Relaxed crystal structures

ZrGeO4 (I41/a), relaxed in HSEsol:
{"group": "I4_1/a", "origin": 2, "cell": {"a": 4.832, "c": 10.458}, "sites": [["Zr", "4a", 0, 0.25, 0.125], ["Ge", "4b", 0, 0.25, 0.625], ["O", "16f", 0.1722, 0.0164, 0.2927]]}
